Relaxed structures from a DFT study of these cases:
- a single Rh adatom on monolayer MoS2
- a 2-atom Rh cluster on monolayer MoS2
- a 3-atom Rh cluster on monolayer MoS2
- a 4-atom Rh cluster on monolayer MoS2
- a 5-atom Rh cluster on monolayer MoS2
- a 6-atom Rh cluster on monolayer MoS2

They can include metastable forms and reference structures, such as a clean host or a free molecule. Learned potentials proposed many of the starting structures, and made any amorphous part.

A slab (Mo16Rh4S32, net moment 2 μB), relaxed in r2SCAN+rVV10:
52
Lattice="12.6896 0 0 6.3448 10.9895 0 0 0 21.6" pbc="T T F"
S 1.593 0.916 1.999
S 4.757 0.916 2.028
S 7.908 0.926 2.013
S 11.133 0.932 1.982
S 3.176 3.657 2
S 6.333 3.67 1.992
S 9.523 3.672 1.979
S 12.695 3.661 1.988
S 4.757 6.394 1.994
S 7.931 6.41 1.988
S 11.099 6.401 1.979
S 14.277 6.377 1.983
S 6.358 9.166 1.993
S 9.506 9.165 1.992
S 12.669 9.172 2.014
S 15.861 9.159 1.992
Mo 9.552 0.065 3.513
Mo 7.937 2.781 3.542
Mo 11.108 2.76 3.546
Mo 9.519 5.494 3.545
Mo 12.681 5.484 3.547
Mo 4.795 8.221 3.516
Mo 7.936 8.235 3.55
Mo 11.077 8.22 3.544
Mo 14.238 8.179 3.514
Mo 0.011 0.009 3.563
Mo 6.323 0.013 3.578
Mo 1.586 2.747 3.557
Mo 4.757 2.759 3.567
Mo 3.17 5.481 3.565
Mo 6.353 5.494 3.55
Mo 9.507 10.986 3.567
S 15.832 9.176 4.936
S 1.589 0.924 5.121
S 3.166 3.656 5.122
S 6.352 3.674 5.108
S 9.526 3.677 5.103
S 12.685 3.665 5.107
S 7.936 6.408 5.106
S 11.096 6.396 5.104
S 9.511 9.147 5.109
S 4.706 0.946 5.179
S 7.971 1.001 5.151
S 11.177 0.965 5.185
S 14.27 6.323 5.187
S 4.762 6.368 5.155
S 12.636 9.081 5.151
S 6.383 9.177 5.155
Rh 14.408 8.334 6.347
Rh 17.236 8.367 6.345
Rh 15.85 10.829 6.348
Rh 12.792 10.931 6.354

A slab (Mo16Rh4S32, net moment 4 μB), relaxed in r2SCAN+rVV10:
52
Lattice="12.6896 0 0 6.3448 10.9895 0 0 0 21.6" pbc="T T F"
S 1.591 0.893 1.997
S 4.765 0.913 1.992
S 7.93 0.915 1.993
S 11.1 0.891 1.994
S 3.19 3.668 2.005
S 6.343 3.666 1.993
S 9.493 3.674 1.992
S 12.695 3.665 1.991
S 4.754 6.409 2.006
S 7.925 6.412 2.001
S 11.084 6.426 1.994
S 14.289 6.423 2.004
S 6.343 9.154 2.002
S 9.515 9.157 1.991
S 12.691 9.163 1.993
S 15.864 9.155 1.994
Mo 1.627 2.716 3.528
Mo 11.062 2.725 3.514
Mo 12.681 5.545 3.525
Mo 11.101 8.258 3.549
Mo 9.53 10.98 3.55
Mo 6.347 0.001 3.552
Mo 4.773 2.741 3.553
Mo 7.919 2.747 3.552
Mo 3.177 5.498 3.576
Mo 6.343 5.493 3.559
Mo 9.508 5.501 3.564
Mo 7.931 8.243 3.557
Mo 17.446 8.242 3.559
Mo 14.278 8.257 3.554
Mo 6.346 10.979 3.567
Mo 15.856 10.979 3.553
S 12.699 3.667 4.939
S 4.766 0.911 5.108
S 7.928 0.914 5.108
S 11.092 0.875 5.148
S 6.345 3.662 5.116
S 9.475 3.675 5.146
S 4.769 6.416 5.119
S 7.92 6.417 5.115
S 6.345 9.145 5.116
S 9.519 9.159 5.112
S 12.689 9.165 5.108
S 15.862 9.159 5.117
S 1.601 0.853 5.162
S 3.228 3.675 5.168
S 11.058 6.453 5.157
S 14.31 6.45 5.165
Rh 14.096 2.834 6.394
Rh 11.298 2.865 6.412
Rh 12.67 5.289 6.399
Rh 12.699 3.666 8.388

A slab (Mo16Rh4S32, net moment 2 μB), relaxed in PBEsol:
52
Lattice="12.5632 0 0 6.2816 10.8801 0 0 0 21.3849" pbc="T T F"
S 1.562 0.914 1.936
S 4.724 0.914 1.949
S 10.988 0.904 1.948
S 3.139 3.626 1.944
S 9.419 3.594 1.943
S 12.566 3.616 1.936
S 14.146 6.355 1.949
S 6.252 9.08 1.943
S 7.847 0.902 1.959
S 6.283 3.614 1.953
S 7.855 6.349 1.969
S 4.701 6.355 1.954
S 11.011 6.365 1.98
S 9.447 9.073 1.98
S 12.559 9.064 1.992
S 15.697 9.065 1.959
Mo 3.133 0.035 3.503
Mo 6.283 0.01 3.531
Mo 9.422 0 3.519
Mo 12.561 0.013 3.509
Mo 4.701 2.723 3.511
Mo 7.852 2.708 3.528
Mo 11.003 2.712 3.509
Mo 14.132 2.719 3.505
Mo 3.138 5.429 3.511
Mo 6.242 5.417 3.485
Mo 9.466 5.372 3.486
Mo 12.59 5.416 3.503
Mo 7.815 8.232 3.487
Mo 14.143 8.156 3.531
Mo 17.265 8.166 3.528
Mo 11.016 8.173 3.552
S 7.878 6.361 4.893
S 1.562 0.922 5.067
S 4.702 0.919 5.073
S 7.859 0.899 5.086
S 10.997 0.909 5.07
S 3.135 3.623 5.072
S 6.276 3.567 5.133
S 12.572 3.612 5.067
S 11.066 6.265 5.124
S 14.14 6.332 5.073
S 4.657 6.372 5.133
S 15.701 9.076 5.086
S 9.388 9.171 5.124
S 9.428 3.531 5.155
S 6.201 9.119 5.155
S 12.628 9.104 5.158
Rh 6.465 5.546 6.284
Rh 9.301 5.524 6.301
Rh 7.864 8.013 6.302
Rh 10.902 8.107 6.309

A slab (Mo16Rh4S32, net moment 2 μB), relaxed in rev-vdW-DF2:
52
Lattice="12.6803 0 0 6.3402 10.9815 0 0 0 21.5842" pbc="T T F"
S 1.579 0.922 1.96
S 4.767 0.922 1.972
S 7.921 0.91 1.981
S 11.091 0.912 1.97
S 6.341 3.65 1.979
S 9.508 3.631 1.968
S 3.168 3.659 1.967
S 12.683 3.652 1.96
S 4.746 6.412 1.979
S 7.928 6.407 1.993
S 11.113 6.423 2.006
S 14.277 6.412 1.971
S 12.676 9.149 2.016
S 15.844 9.15 1.981
S 6.314 9.164 1.968
S 9.533 9.158 2.006
Mo 3.164 0.035 3.537
Mo 12.677 0.013 3.541
Mo 1.583 2.744 3.537
Mo 4.744 2.747 3.543
Mo 11.105 2.736 3.541
Mo 9.552 5.424 3.523
Mo 3.166 5.48 3.543
Mo 6.301 5.468 3.522
Mo 12.708 5.468 3.537
Mo 7.888 8.306 3.523
Mo 6.341 0.011 3.562
Mo 9.51 0 3.551
Mo 7.926 2.733 3.559
Mo 11.119 8.249 3.586
Mo 14.275 8.231 3.562
Mo 17.425 8.243 3.56
S 7.951 6.421 4.945
S 1.576 0.931 5.109
S 4.747 0.928 5.116
S 7.932 0.908 5.127
S 11.099 0.917 5.112
S 12.69 3.645 5.109
S 3.164 3.657 5.114
S 14.272 6.393 5.115
S 15.847 9.16 5.127
S 6.335 3.604 5.17
S 9.517 3.563 5.193
S 11.163 6.327 5.166
S 4.703 6.43 5.171
S 6.259 9.205 5.194
S 9.476 9.249 5.166
S 12.748 9.19 5.198
Rh 6.533 5.602 6.363
Rh 9.384 5.572 6.375
Rh 7.932 8.086 6.375
Rh 11.008 8.186 6.376

A slab (Mo16Rh4S32, net moment 4 μB), relaxed in PBEsol:
52
Lattice="12.5632 0 0 6.2816 10.8801 0 0 0 21.3849" pbc="T T F"
S 9.42 9.065 1.949
S 1.574 0.882 1.955
S 4.72 0.905 1.952
S 7.854 0.908 1.955
S 10.989 0.88 1.955
S 3.159 3.632 1.966
S 6.281 3.629 1.955
S 9.397 3.637 1.954
S 12.569 3.629 1.961
S 4.704 6.343 1.969
S 7.846 6.347 1.962
S 10.971 6.363 1.953
S 14.148 6.36 1.965
S 6.279 9.062 1.963
S 12.566 9.074 1.952
S 15.706 9.065 1.955
Mo 6.286 0.002 3.515
Mo 1.618 2.682 3.493
Mo 4.726 2.712 3.518
Mo 7.84 2.721 3.519
Mo 10.944 2.694 3.48
Mo 3.142 5.44 3.543
Mo 6.279 5.437 3.524
Mo 9.414 5.445 3.528
Mo 12.552 5.5 3.49
Mo 7.853 8.161 3.519
Mo 10.992 8.177 3.512
Mo 14.135 8.175 3.518
Mo 17.271 8.159 3.524
Mo 6.282 10.871 3.53
Mo 9.438 10.872 3.511
Mo 15.699 10.869 3.52
S 12.575 3.633 4.881
S 1.588 0.833 5.134
S 4.72 0.901 5.075
S 7.85 0.905 5.076
S 10.982 0.858 5.124
S 3.201 3.635 5.141
S 6.281 3.625 5.085
S 9.375 3.642 5.123
S 4.721 6.352 5.088
S 7.84 6.354 5.081
S 10.94 6.397 5.13
S 14.169 6.392 5.139
S 6.282 9.053 5.082
S 9.425 9.069 5.077
S 12.563 9.076 5.075
S 15.703 9.067 5.086
Rh 11.182 2.831 6.343
Rh 13.964 2.791 6.342
Rh 12.538 5.256 6.343
Rh 12.606 3.654 8.306

A slab (Mo16Rh4S32, net moment 4 μB), relaxed in rev-vdW-DF2:
52
Lattice="12.6803 0 0 6.3402 10.9815 0 0 0 21.5842" pbc="T T F"
S 1.59 0.892 1.981
S 4.763 0.913 1.976
S 7.926 0.915 1.978
S 11.092 0.89 1.979
S 3.188 3.664 1.989
S 6.339 3.663 1.978
S 9.486 3.67 1.978
S 12.685 3.662 1.984
S 4.75 6.403 1.991
S 7.919 6.407 1.986
S 11.076 6.422 1.978
S 14.278 6.419 1.989
S 6.338 9.147 1.986
S 15.853 9.149 1.978
S 9.508 9.15 1.974
S 12.682 9.158 1.976
Mo 6.344 0.001 3.548
Mo 1.631 2.709 3.528
Mo 11.047 2.719 3.515
Mo 12.67 5.549 3.525
Mo 11.094 8.253 3.546
Mo 9.525 10.973 3.546
Mo 4.77 2.738 3.55
Mo 7.912 2.746 3.55
Mo 3.173 5.492 3.572
Mo 6.338 5.489 3.556
Mo 9.502 5.496 3.561
Mo 7.926 8.237 3.553
Mo 17.432 8.235 3.557
Mo 14.268 8.252 3.551
Mo 6.341 10.972 3.562
Mo 15.845 10.97 3.551
S 12.69 3.665 4.93
S 4.764 0.91 5.118
S 7.923 0.914 5.117
S 6.34 3.659 5.127
S 4.765 6.411 5.129
S 7.913 6.413 5.124
S 6.34 9.138 5.125
S 9.513 9.153 5.121
S 12.68 9.16 5.118
S 15.85 9.152 5.128
S 1.601 0.846 5.173
S 11.084 0.866 5.163
S 3.23 3.672 5.179
S 9.461 3.676 5.162
S 14.303 6.45 5.177
S 11.045 6.453 5.17
Rh 14.086 2.828 6.419
Rh 11.29 2.86 6.42
Rh 12.66 5.292 6.421
Rh 12.716 3.681 8.41

A slab (Mo16Rh5S32, net moment 1 μB), relaxed in r2SCAN+rVV10:
53
Lattice="12.6896 0 0 6.3448 10.9895 0 0 0 21.6" pbc="T T F"
S 1.593 0.91 1.968
S 4.77 0.904 1.985
S 7.92 0.93 1.991
S 11.099 0.926 1.972
S 3.181 3.637 1.975
S 6.349 3.671 2.012
S 9.512 3.666 1.996
S 12.682 3.661 1.972
S 4.759 6.411 2.027
S 7.926 6.405 2.012
S 11.088 6.412 1.992
S 14.266 6.422 2.021
S 6.372 9.163 1.975
S 9.532 9.152 1.985
S 12.693 9.155 2.018
S 15.85 9.161 2.022
Mo 9.517 0.036 3.544
Mo 12.689 0.013 3.526
Mo 4.765 2.725 3.55
Mo 11.106 2.748 3.541
Mo 14.265 2.739 3.526
Mo 3.14 5.427 3.536
Mo 12.66 5.476 3.544
Mo 4.803 8.303 3.538
Mo 9.522 10.985 3.538
Mo 6.35 0.004 3.56
Mo 7.938 2.751 3.56
Mo 6.364 5.483 3.561
Mo 9.517 5.488 3.56
Mo 7.952 8.247 3.551
Mo 11.101 8.235 3.561
Mo 14.245 8.259 3.575
S 4.705 6.442 5.024
S 1.582 0.917 5.082
S 4.754 0.902 5.103
S 7.935 0.924 5.113
S 11.114 0.926 5.094
S 3.17 3.554 5.143
S 12.688 3.647 5.094
S 9.526 3.659 5.112
S 11.098 6.402 5.112
S 14.212 6.361 5.146
S 6.44 9.217 5.146
S 9.527 9.169 5.107
S 15.875 9.239 5.145
S 6.336 3.603 5.176
S 7.98 6.448 5.179
S 12.63 9.193 5.188
Rh 3.221 5.498 6.374
Rh 6.162 5.609 6.352
Rh 4.783 8.202 6.377
Rh 14.358 8.199 6.401
Rh 15.968 7.263 8.106

A slab (Mo16Rh5S32, net moment 1 μB), relaxed in r2SCAN+rVV10:
53
Lattice="12.6896 0 0 6.3448 10.9895 0 0 0 21.6" pbc="T T F"
S 1.587 0.939 1.995
S 4.742 0.925 2.002
S 7.932 0.905 1.974
S 11.121 0.925 2.005
S 3.16 3.66 2.046
S 6.293 3.688 1.972
S 9.57 3.688 1.973
S 12.702 3.66 2.046
S 4.727 6.419 1.99
S 7.931 6.419 1.959
S 11.136 6.419 1.989
S 14.276 6.391 2.025
S 6.338 9.15 1.973
S 9.523 9.149 1.972
S 12.698 9.126 1.989
S 15.855 9.126 1.99
Mo 7.932 2.825 3.465
Mo 6.328 5.534 3.529
Mo 9.535 5.535 3.528
Mo 7.931 8.241 3.524
Mo 12.662 10.94 3.513
Mo 15.891 10.94 3.516
Mo 6.369 10.969 3.541
Mo 9.494 10.967 3.539
Mo 1.587 2.735 3.607
Mo 4.743 2.755 3.559
Mo 11.118 2.755 3.561
Mo 3.177 5.498 3.591
Mo 12.684 5.499 3.59
Mo 4.762 8.24 3.556
Mo 11.1 8.24 3.554
Mo 14.275 8.228 3.572
S 7.929 0.973 4.94
S 4.713 0.836 5.135
S 11.153 0.831 5.14
S 1.588 0.883 5.12
S 6.382 3.748 5.114
S 9.476 3.754 5.117
S 4.773 6.424 5.119
S 7.931 6.433 5.079
S 11.089 6.426 5.118
S 14.275 6.408 5.142
S 6.36 9.144 5.097
S 9.502 9.144 5.096
S 3.151 3.682 5.228
S 12.705 3.678 5.221
S 12.69 9.111 5.175
S 15.861 9.112 5.172
Rh 4.948 2.67 6.343
Rh 10.907 2.664 6.345
Rh 6.529 0.154 6.382
Rh 9.336 0.155 6.386
Rh 7.931 2.61 6.419

A slab (Mo16Rh5S32, net moment 1 μB), relaxed in r2SCAN+rVV10:
53
Lattice="12.6896 0 0 6.3448 10.9895 0 0 0 21.6" pbc="T T F"
S 1.594 0.932 1.986
S 4.754 0.909 1.986
S 7.935 0.908 1.986
S 11.095 0.933 1.987
S 6.344 3.604 1.967
S 3.167 3.657 2.004
S 9.524 3.657 2.005
S 12.689 3.664 2.002
S 4.736 6.413 1.993
S 7.954 6.413 1.993
S 11.113 6.411 2.01
S 14.266 6.411 2.01
S 6.345 9.182 1.986
S 9.542 9.17 1.998
S 12.69 9.153 1.991
S 15.838 9.169 1.998
Mo 12.689 0.038 3.538
Mo 6.345 5.415 3.492
Mo 9.549 5.476 3.54
Mo 15.831 5.476 3.54
Mo 7.957 8.292 3.526
Mo 17.422 8.292 3.525
Mo 12.689 10.986 3.548
Mo 3.174 0.009 3.555
Mo 9.515 0.009 3.555
Mo 4.759 2.727 3.554
Mo 7.931 2.727 3.552
Mo 11.108 2.745 3.561
Mo 14.272 2.745 3.559
Mo 12.69 5.486 3.563
Mo 11.117 8.251 3.567
Mo 14.262 8.251 3.567
S 4.807 6.422 4.989
S 7.883 6.422 4.989
S 1.586 0.92 5.108
S 4.763 0.904 5.109
S 7.926 0.905 5.109
S 11.103 0.919 5.109
S 12.691 3.661 5.122
S 6.345 9.229 5.113
S 12.69 9.178 5.12
S 3.176 3.594 5.173
S 6.345 3.564 5.167
S 9.512 3.594 5.174
S 11.154 6.441 5.17
S 14.225 6.44 5.17
S 9.596 9.202 5.195
S 15.784 9.202 5.194
Rh 3.343 5.593 6.312
Rh 9.345 5.593 6.312
Rh 4.804 8.133 6.332
Rh 7.884 8.133 6.331
Rh 6.344 5.577 6.367

A slab (Mo16Rh5S32, net moment 5 μB), relaxed in r2SCAN+rVV10:
53
Lattice="12.6896 0 0 6.3448 10.9895 0 0 0 21.6" pbc="T T F"
S 1.584 0.891 2.009
S 4.766 0.921 1.97
S 7.923 0.921 1.97
S 11.105 0.891 2.01
S 3.202 3.684 1.983
S 6.345 3.675 1.989
S 9.488 3.684 1.983
S 12.69 3.668 1.997
S 4.764 6.424 2.005
S 7.926 6.424 2.005
S 11.093 6.417 1.999
S 14.286 6.417 1.999
S 9.514 9.14 1.988
S 15.866 9.14 1.988
S 6.345 9.168 2.038
S 12.69 9.155 1.982
Mo 6.345 0.003 3.533
Mo 1.652 2.74 3.519
Mo 4.774 2.745 3.545
Mo 7.916 2.745 3.545
Mo 11.038 2.74 3.519
Mo 12.69 5.537 3.533
Mo 11.108 8.251 3.549
Mo 14.272 8.251 3.549
Mo 9.55 10.97 3.537
Mo 15.829 10.97 3.537
Mo 3.184 5.503 3.564
Mo 6.345 5.498 3.561
Mo 9.506 5.503 3.564
Mo 7.936 8.241 3.576
Mo 17.443 8.241 3.576
Mo 6.345 10.981 3.571
S 12.69 3.652 4.958
S 4.777 0.912 5.095
S 7.912 0.912 5.095
S 3.228 3.68 5.142
S 6.345 3.659 5.107
S 9.462 3.68 5.142
S 4.767 6.41 5.125
S 7.923 6.41 5.125
S 9.533 9.159 5.112
S 12.69 9.169 5.1
S 15.846 9.159 5.112
S 1.693 0.883 5.151
S 10.997 0.883 5.151
S 11.063 6.447 5.161
S 14.316 6.447 5.161
S 6.345 9.09 5.226
Rh 12.69 0.118 6.325
Rh 11.264 2.805 6.417
Rh 14.115 2.804 6.417
Rh 12.689 5.267 6.405
Rh 12.69 3.564 8.366

A slab (Mo16Rh5S32, net moment 1 μB), relaxed in r2SCAN+rVV10:
53
Lattice="12.6896 0 0 6.3448 10.9895 0 0 0 21.6" pbc="T T F"
S 1.592 0.931 1.983
S 4.781 0.916 1.99
S 7.944 0.908 2.019
S 11.089 0.927 2.017
S 6.356 3.643 1.99
S 3.177 3.661 1.969
S 9.521 3.66 2.015
S 12.668 3.678 1.997
S 4.749 6.398 1.983
S 7.935 6.376 1.98
S 11.093 6.416 2.01
S 14.252 6.422 1.997
S 6.327 9.168 1.979
S 9.549 9.171 1.981
S 12.694 9.156 2.015
S 15.845 9.165 2.018
Mo 3.187 0.016 3.542
Mo 12.701 0.046 3.526
Mo 4.762 2.746 3.545
Mo 14.276 2.77 3.528
Mo 6.339 5.474 3.542
Mo 15.843 5.484 3.528
Mo 7.96 8.226 3.496
Mo 17.414 8.209 3.526
Mo 9.516 0.001 3.593
Mo 7.936 2.742 3.568
Mo 11.109 2.76 3.574
Mo 9.515 5.491 3.566
Mo 12.679 5.501 3.563
Mo 11.106 8.246 3.567
Mo 14.267 8.231 3.574
Mo 12.697 10.988 3.568
S 6.362 9.148 4.953
S 4.766 0.922 5.11
S 7.923 0.921 5.134
S 3.169 3.665 5.092
S 6.343 3.654 5.11
S 9.515 3.669 5.128
S 12.702 3.672 5.114
S 7.902 6.427 5.122
S 11.096 6.414 5.126
S 14.274 6.396 5.114
S 9.488 9.175 5.122
S 12.683 9.157 5.128
S 11.101 0.93 5.167
S 1.688 0.995 5.162
S 4.741 6.283 5.162
S 15.849 9.153 5.167
Rh 5.04 8.197 6.362
Rh 6.524 10.77 6.361
Rh 7.26 7.251 7.143
Rh 8.454 9.319 7.142
Rh 6.292 9.189 8.427

A slab (Mo16Rh5S32, net moment 1 μB), relaxed in PBEsol:
53
Lattice="12.5632 0 0 6.2816 10.8801 0 0 0 21.3849" pbc="T T F"
S 1.578 0.923 1.946
S 4.706 0.899 1.946
S 7.857 0.898 1.946
S 10.985 0.924 1.947
S 6.281 3.561 1.922
S 3.136 3.622 1.964
S 9.429 3.622 1.964
S 12.562 3.628 1.96
S 11.003 6.348 1.969
S 14.123 6.348 1.969
S 4.686 6.354 1.965
S 7.877 6.354 1.965
S 6.282 9.092 1.955
S 9.445 9.076 1.959
S 12.563 9.061 1.952
S 15.681 9.076 1.959
Mo 3.141 0.009 3.519
Mo 9.422 0.009 3.518
Mo 12.563 0.041 3.505
Mo 4.711 2.7 3.517
Mo 7.852 2.7 3.515
Mo 10.997 2.72 3.523
Mo 14.129 2.72 3.521
Mo 6.282 5.352 3.452
Mo 9.459 5.42 3.507
Mo 12.563 5.429 3.526
Mo 15.667 5.42 3.507
Mo 7.878 8.217 3.5
Mo 11.005 8.167 3.531
Mo 14.121 8.167 3.532
Mo 17.248 8.216 3.5
Mo 12.563 10.876 3.511
S 4.765 6.352 4.947
S 7.798 6.352 4.947
S 1.572 0.914 5.075
S 4.715 0.895 5.075
S 7.848 0.896 5.075
S 10.991 0.913 5.076
S 6.282 3.515 5.142
S 3.143 3.551 5.141
S 9.418 3.551 5.141
S 12.564 3.624 5.088
S 11.047 6.378 5.137
S 14.079 6.377 5.138
S 12.563 9.088 5.087
S 6.281 9.156 5.094
S 9.506 9.113 5.164
S 15.62 9.113 5.164
Rh 3.304 5.532 6.274
Rh 6.282 5.508 6.327
Rh 9.259 5.532 6.274
Rh 4.754 8.05 6.295
Rh 7.809 8.05 6.295

A slab (Mo16Rh5S32, net moment 1 μB), relaxed in rev-vdW-DF2:
53
Lattice="12.6803 0 0 6.3402 10.9815 0 0 0 21.5842" pbc="T T F"
S 6.338 3.602 1.948
S 1.59 0.93 1.968
S 4.75 0.91 1.968
S 7.93 0.908 1.967
S 11.091 0.933 1.969
S 3.167 3.658 1.988
S 9.518 3.657 1.989
S 12.678 3.661 1.982
S 4.732 6.411 1.99
S 7.948 6.411 1.99
S 11.103 6.406 1.992
S 14.258 6.407 1.993
S 12.681 9.145 1.973
S 6.34 9.174 1.982
S 9.53 9.159 1.983
S 15.83 9.158 1.983
Mo 3.171 0.01 3.548
Mo 9.509 0.009 3.547
Mo 12.68 0.04 3.539
Mo 7.925 2.726 3.547
Mo 6.34 5.405 3.492
Mo 9.546 5.471 3.543
Mo 15.815 5.471 3.543
Mo 7.951 8.29 3.537
Mo 17.409 8.29 3.537
Mo 12.68 10.978 3.54
Mo 4.756 2.726 3.551
Mo 11.1 2.744 3.556
Mo 14.26 2.744 3.551
Mo 12.68 5.48 3.557
Mo 11.108 8.244 3.562
Mo 14.252 8.244 3.564
S 4.807 6.411 4.999
S 7.874 6.411 4.999
S 1.588 0.922 5.116
S 4.759 0.902 5.116
S 7.921 0.904 5.114
S 11.092 0.92 5.117
S 12.683 3.659 5.127
S 6.34 9.235 5.136
S 12.68 9.174 5.127
S 6.342 3.55 5.182
S 3.17 3.584 5.181
S 9.506 3.584 5.181
S 11.151 6.437 5.177
S 14.209 6.437 5.178
S 9.594 9.2 5.202
S 15.767 9.201 5.202
Rh 3.331 5.582 6.342
Rh 9.349 5.582 6.343
Rh 6.34 5.559 6.397
Rh 4.795 8.128 6.365
Rh 7.885 8.128 6.365

A slab (Mo16Rh5S32, net moment 5 μB), relaxed in PBEsol:
53
Lattice="12.5632 0 0 6.2816 10.8801 0 0 0 21.3849" pbc="T T F"
S 4.719 0.913 1.928
S 7.844 0.913 1.928
S 3.172 3.649 1.944
S 6.282 3.639 1.949
S 9.391 3.649 1.944
S 9.418 9.048 1.95
S 15.708 9.049 1.95
S 12.563 9.063 1.941
S 1.565 0.879 1.974
S 10.998 0.879 1.974
S 12.563 3.631 1.964
S 4.716 6.358 1.967
S 7.847 6.358 1.967
S 10.979 6.355 1.958
S 14.147 6.355 1.958
S 6.282 9.077 2.002
Mo 6.282 0.003 3.494
Mo 1.642 2.711 3.483
Mo 4.726 2.716 3.509
Mo 7.837 2.716 3.509
Mo 10.921 2.711 3.483
Mo 3.151 5.446 3.529
Mo 6.282 5.442 3.525
Mo 9.412 5.446 3.529
Mo 12.563 5.49 3.496
Mo 7.856 8.157 3.541
Mo 10.998 8.169 3.513
Mo 14.128 8.169 3.513
Mo 17.271 8.157 3.541
Mo 6.282 10.871 3.544
Mo 9.458 10.864 3.502
Mo 15.668 10.864 3.502
S 12.563 3.614 4.899
S 1.684 0.872 5.12
S 4.733 0.902 5.063
S 7.83 0.902 5.063
S 10.879 0.872 5.12
S 3.206 3.648 5.123
S 6.282 3.621 5.075
S 9.357 3.648 5.123
S 4.721 6.345 5.093
S 7.843 6.345 5.093
S 10.949 6.387 5.131
S 14.177 6.387 5.132
S 9.438 9.07 5.078
S 12.563 9.08 5.067
S 15.689 9.07 5.078
S 6.282 8.985 5.196
Rh 12.563 0.105 6.289
Rh 11.141 2.78 6.354
Rh 13.986 2.78 6.354
Rh 12.563 5.227 6.352
Rh 12.563 3.548 8.289

A slab (Mo16Rh5S32, net moment 5 μB), relaxed in rev-vdW-DF2:
53
Lattice="12.6803 0 0 6.3402 10.9815 0 0 0 21.5842" pbc="T T F"
S 1.58 0.89 2.001
S 4.763 0.92 1.953
S 7.918 0.92 1.953
S 11.1 0.89 2.001
S 3.199 3.679 1.968
S 6.34 3.671 1.972
S 9.482 3.679 1.968
S 12.68 3.665 1.989
S 4.76 6.417 1.988
S 7.921 6.417 1.987
S 11.084 6.413 1.981
S 14.277 6.413 1.981
S 9.506 9.136 1.972
S 12.68 9.15 1.963
S 15.855 9.136 1.972
S 6.34 9.163 2.026
Mo 6.34 0.003 3.528
Mo 1.655 2.737 3.52
Mo 4.77 2.741 3.541
Mo 7.91 2.741 3.541
Mo 11.025 2.737 3.52
Mo 12.68 5.541 3.531
Mo 11.1 8.246 3.543
Mo 14.261 8.246 3.543
Mo 9.546 10.965 3.536
Mo 15.815 10.965 3.536
Mo 3.181 5.496 3.559
Mo 6.34 5.492 3.555
Mo 9.5 5.496 3.559
Mo 7.93 8.232 3.571
Mo 17.431 8.232 3.571
Mo 6.34 10.973 3.58
S 12.68 3.65 4.953
S 4.777 0.911 5.106
S 7.904 0.911 5.106
S 6.34 3.656 5.116
S 4.764 6.403 5.133
S 7.917 6.403 5.133
S 9.526 9.153 5.119
S 12.68 9.163 5.108
S 15.835 9.152 5.12
S 1.696 0.883 5.166
S 10.985 0.882 5.166
S 3.236 3.683 5.162
S 9.444 3.683 5.162
S 11.051 6.447 5.169
S 14.309 6.447 5.169
S 6.34 9.066 5.234
Rh 12.68 0.097 6.353
Rh 11.25 2.81 6.433
Rh 14.111 2.81 6.433
Rh 12.68 5.275 6.428
Rh 12.68 3.591 8.385

A slab (Mo16Rh6S32, net moment 4 μB), relaxed in r2SCAN+rVV10:
54
Lattice="12.6896 0 0 6.3448 10.9895 0 0 0 21.6" pbc="T T F"
S 1.569 0.923 1.99
S 4.762 0.918 2
S 7.942 0.925 2.021
S 11.102 0.916 1.99
S 3.155 3.676 1.992
S 6.359 3.668 2.021
S 9.518 3.664 2.013
S 12.688 3.666 1.987
S 4.754 6.416 1.987
S 7.93 6.409 1.99
S 11.105 6.408 1.987
S 14.278 6.412 1.989
S 9.515 9.139 1.99
S 12.692 9.137 1.992
S 6.338 9.154 1.984
S 15.864 9.151 1.987
Mo 4.729 2.796 3.537
Mo 12.691 5.495 3.548
Mo 7.917 8.24 3.544
Mo 12.717 10.939 3.537
Mo 9.48 10.968 3.515
Mo 19.025 10.979 3.544
Mo 11.115 2.75 3.554
Mo 7.959 2.763 3.566
Mo 14.266 2.758 3.556
Mo 6.333 5.521 3.553
Mo 9.525 5.503 3.554
Mo 15.862 5.505 3.551
Mo 11.108 8.229 3.556
Mo 14.285 8.237 3.551
Mo 17.446 8.241 3.55
Mo 15.879 10.966 3.553
S 4.776 0.926 4.967
S 1.534 0.934 5.141
S 11.106 0.912 5.102
S 12.688 3.675 5.109
S 4.749 6.424 5.112
S 7.929 6.415 5.102
S 11.113 6.404 5.109
S 14.277 6.411 5.106
S 9.507 9.104 5.141
S 15.869 9.143 5.112
S 6.341 9.156 5.105
S 7.981 0.872 5.159
S 3.1 3.707 5.179
S 6.332 3.728 5.159
S 9.615 3.72 5.186
S 12.692 9.074 5.179
Rh 3.331 0.091 6.349
Rh 6.236 0.074 6.406
Rh 4.768 2.616 6.407
Rh 7.923 2.743 6.365
Rh 6.52 1.932 8.3
Rh 4.495 0.762 8.468
